Relaxed structures: Fm-3m Al(110) on Fm-3m NaI(110)

8 cells of Al(110) on 3 of NaI(110), with [001] along [1-1-2]; the film is strained by −1.8% and −1.8% in the plane and +2.0% along its normal. The learned potential PET-MAD placed the film on the substrate, for up to three pairs of terminations. DFT then relaxed up to 6 Å on each side of the interface, with the rest of the substrate held and the rest of the film rigid, and the same atoms of each slab alone.

The interface (Al72I24Na24), relaxed in r2SCAN+rVV10:
120
Lattice="4.512 6.3809 0 -9.0239 6.3809 0 0 0 43.2" pbc="T T F"
I -6.766 6.383 6.601
I -2.254 6.383 6.601
I 2.258 6.383 6.601
Na -2.259 3.196 6.86
Na 2.253 3.196 6.86
Na -2.259 9.577 6.86
Na -9.019 6.384 8.791
Na -4.507 6.384 8.791
Na 0.005 6.384 8.791
I -4.513 3.192 8.922
I -0.001 3.192 8.922
I -4.513 9.573 8.922
Na -2.256 3.19 11.143
Na 2.256 3.19 11.143
I -6.768 6.381 11.143
I -2.256 6.381 11.143
I 2.256 6.381 11.143
Na -2.256 9.571 11.143
Na 0 0 13.399
I -4.512 3.19 13.399
I 0 3.19 13.399
Na -4.512 6.381 13.399
Na 0 6.381 13.399
I -4.512 9.571 13.399
Na -2.256 3.19 15.655
Na 2.256 3.19 15.655
I -6.768 6.381 15.655
I -2.256 6.381 15.655
I 2.256 6.381 15.655
Na -2.256 9.571 15.655
Na 0 0.002 17.879
I -4.511 3.192 17.862
I -0.011 3.2 17.893
Na -4.526 6.375 17.891
Na 0.008 6.392 17.891
I -4.507 9.566 17.899
Na -2.282 3.183 20.133
Na 2.241 3.19 20.092
I -2.265 6.387 20.147
Na -2.226 9.59 20.125
I -6.813 6.395 20.172
I 2.299 6.369 20.166
I 0.025 3.177 22.326
Na -4.543 6.376 22.282
Na 0.025 6.394 22.251
I -4.555 9.585 22.317
I -0.003 9.572 22.26
Na 4.503 6.376 22.506
Al -0.066 2.329 25.233
Al -4.593 10.221 25.227
Al -2.352 3.902 25.346
Al 2.159 5.485 25.271
Al -6.82 7.061 25.266
Al -2.307 8.634 25.346
Al -4.581 5.467 25.371
Al -0.083 7.069 25.374
Al -4.586 12.651 26.524
Al -0.083 4.66 26.631
Al -4.577 7.882 26.622
Al 2.211 7.885 26.592
Al -6.839 9.463 26.569
Al -2.359 11.036 26.586
Al -2.333 6.267 26.676
Al -0.073 9.461 26.665
Al 2.197 5.476 28.05
Al -6.854 7.063 28.045
Al -0.066 2.262 28.067
Al -2.325 3.871 28.106
Al -4.6 5.482 28.104
Al -0.06 7.059 28.105
Al -2.335 8.666 28.103
Al -4.592 10.274 28.066
Al -0.064 4.667 29.486
Al -2.329 6.269 29.502
Al -4.593 7.869 29.485
Al 2.19 7.855 29.485
Al -6.841 9.458 29.473
Al -0.073 9.459 29.499
Al -2.335 11.062 29.484
Al -4.584 12.649 29.476
Al -0.071 2.279 30.944
Al -2.328 3.874 30.944
Al -4.584 5.469 30.944
Al 2.184 5.469 30.944
Al -6.84 7.064 30.944
Al -0.072 7.064 30.944
Al -2.327 8.659 30.944
Al -4.583 10.255 30.944
Al -0.069 4.669 32.401
Al -2.325 6.264 32.401
Al -4.581 7.859 32.401
Al 2.187 7.859 32.401
Al -6.837 9.454 32.401
Al -0.069 9.454 32.401
Al -2.325 11.05 32.401
Al -4.581 12.645 32.401
Al -0.066 2.276 33.803
Al -2.322 3.872 33.803
Al -4.578 5.467 33.803
Al 2.19 5.467 33.803
Al -6.834 7.062 33.803
Al -0.066 7.062 33.803
Al -2.322 8.657 33.803
Al -4.578 10.252 33.803
Al -0.065 4.667 35.277
Al -2.321 6.263 35.277
Al -4.577 7.858 35.277
Al 2.191 7.858 35.277
Al -6.833 9.453 35.277
Al -0.065 9.453 35.277
Al -2.321 11.048 35.277
Al -4.577 12.643 35.277
Al -0.062 2.275 36.644
Al -2.318 3.87 36.644
Al -4.574 5.465 36.644
Al 2.194 5.465 36.644
Al -6.83 7.06 36.644
Al -0.062 7.061 36.644
Al -2.318 8.656 36.644
Al -4.574 10.251 36.644

The strained slab of Fm-3m Al(110) alone (Al72), relaxed in r2SCAN+rVV10:
72
Lattice="4.512 6.3809 0 -9.0239 6.3809 0 0 0 25.6" pbc="T T F"
Al -0.076 2.275 7.164
Al -2.332 3.87 7.164
Al -4.588 5.465 7.164
Al 2.18 5.465 7.164
Al -6.844 7.061 7.164
Al -0.076 7.061 7.164
Al -2.332 8.656 7.164
Al -4.588 10.251 7.164
Al -0.076 4.668 8.473
Al -2.332 6.263 8.473
Al -4.588 7.859 8.473
Al 2.18 7.859 8.473
Al -6.844 9.454 8.473
Al -0.076 9.454 8.473
Al -2.332 11.049 8.473
Al -4.588 12.644 8.473
Al -0.077 2.276 9.933
Al -2.333 3.871 9.933
Al -4.589 5.466 9.933
Al 2.179 5.466 9.933
Al -6.845 7.061 9.933
Al -0.077 7.061 9.933
Al -2.333 8.656 9.933
Al -4.589 10.252 9.933
Al -0.078 4.669 11.341
Al -2.334 6.264 11.341
Al -4.59 7.859 11.341
Al 2.178 7.859 11.341
Al -6.846 9.454 11.341
Al -0.078 9.454 11.341
Al -2.334 11.05 11.341
Al -4.59 12.645 11.341
Al -0.079 2.277 12.796
Al -2.335 3.872 12.796
Al -4.591 5.467 12.796
Al 2.177 5.467 12.796
Al -6.847 7.062 12.796
Al -0.079 7.062 12.796
Al -2.335 8.658 12.796
Al -4.591 10.253 12.796
Al -0.077 4.667 14.254
Al -2.333 6.262 14.254
Al -4.589 7.857 14.254
Al 2.179 7.857 14.254
Al -6.845 9.453 14.254
Al -0.077 9.453 14.254
Al -2.333 11.048 14.254
Al -4.589 12.643 14.254
Al -0.073 2.275 15.656
Al -2.329 3.87 15.656
Al -4.585 5.465 15.656
Al 2.183 5.465 15.656
Al -6.841 7.06 15.656
Al -0.073 7.06 15.656
Al -2.329 8.655 15.656
Al -4.585 10.251 15.656
Al -0.072 4.665 17.129
Al -2.328 6.261 17.129
Al -4.584 7.856 17.129
Al 2.184 7.856 17.129
Al -6.84 9.451 17.129
Al -0.072 9.451 17.129
Al -2.328 11.046 17.129
Al -4.584 12.642 17.129
Al -0.069 2.273 18.496
Al -2.325 3.868 18.496
Al -4.581 5.463 18.496
Al 2.187 5.463 18.496
Al -6.837 7.059 18.496
Al -0.069 7.059 18.496
Al -2.325 8.654 18.496
Al -4.581 10.249 18.496
